Relaxed surfaces of Ti2InN (P63/mmc)

Miller indices refer to the conventional cell with roughly a = 3.1 Å, c = 14.0 Å. A slab's termination, or an adsorbate's site, needn't be the most stable one. Unless it was free, the lattice is the bulk crystal's, which may come from another functional.

A (0001) slab with H added as an adsorbate (HIn8N8Ti16), relaxed in r2SCAN with the first 16 atoms held:
33
Lattice="6.1351 0 0 -3.0676 5.3132 0 0 0 26.3457" pbc="T T F"
In 0 1.771 6.046
In 3.068 1.771 6.046
In -1.534 4.428 6.046
In 1.534 4.428 6.046
Ti 1.534 0.886 8.482
Ti 4.601 0.886 8.482
Ti 0 3.542 8.482
Ti 3.068 3.542 8.482
N 0 0 9.609
N 3.068 0 9.609
N -1.534 2.657 9.609
N 1.534 2.657 9.609
Ti 0 1.771 10.728
Ti 3.068 1.771 10.728
Ti -1.534 4.428 10.728
Ti 1.534 4.428 10.728
In 1.535 0.885 13.115
In 4.6 0.885 13.115
In 0 3.543 13.115
In 3.068 3.542 13.115
Ti 0 1.771 15.503
Ti 3.068 1.762 15.518
Ti -1.526 4.432 15.518
Ti 1.526 4.432 15.518
N 3.068 0 16.611
N 1.535 2.658 16.62
N 4.6 2.658 16.62
N 3.068 5.311 16.62
Ti 1.529 0.888 17.713
Ti 4.606 0.888 17.713
Ti 0 3.536 17.713
Ti 3.068 3.542 17.713
H 0 1.771 18.665

A (0001) slab with H added as an adsorbate (HIn8N8Ti16), relaxed in r2SCAN with the first 16 atoms held:
33
Lattice="6.1351 0 0 -3.0676 5.3132 0 0 0 26.3457" pbc="T T F"
In 0 1.771 6.046
In 3.068 1.771 6.046
In -1.534 4.428 6.046
In 1.534 4.428 6.046
Ti 1.534 0.886 8.482
Ti 4.601 0.886 8.482
Ti 0 3.542 8.482
Ti 3.068 3.542 8.482
N 0 0 9.609
N 3.068 0 9.609
N -1.534 2.657 9.609
N 1.534 2.657 9.609
Ti 0 1.771 10.728
Ti 3.068 1.771 10.728
Ti -1.534 4.428 10.728
Ti 1.534 4.428 10.728
In 1.535 0.886 13.121
In 4.6 0.886 13.121
In 0 3.542 13.105
In 3.068 3.541 13.121
Ti 0 1.793 15.514
Ti 3.068 1.771 15.534
Ti -1.514 4.416 15.514
Ti 1.514 4.416 15.514
N 0 0 16.518
N 3.068 0.009 16.653
N 1.541 2.652 16.653
N 4.594 2.652 16.653
Ti 1.482 0.855 17.73
Ti 4.653 0.855 17.73
Ti 0 3.542 17.719
Ti 3.068 3.602 17.73
H 0 0 18.85
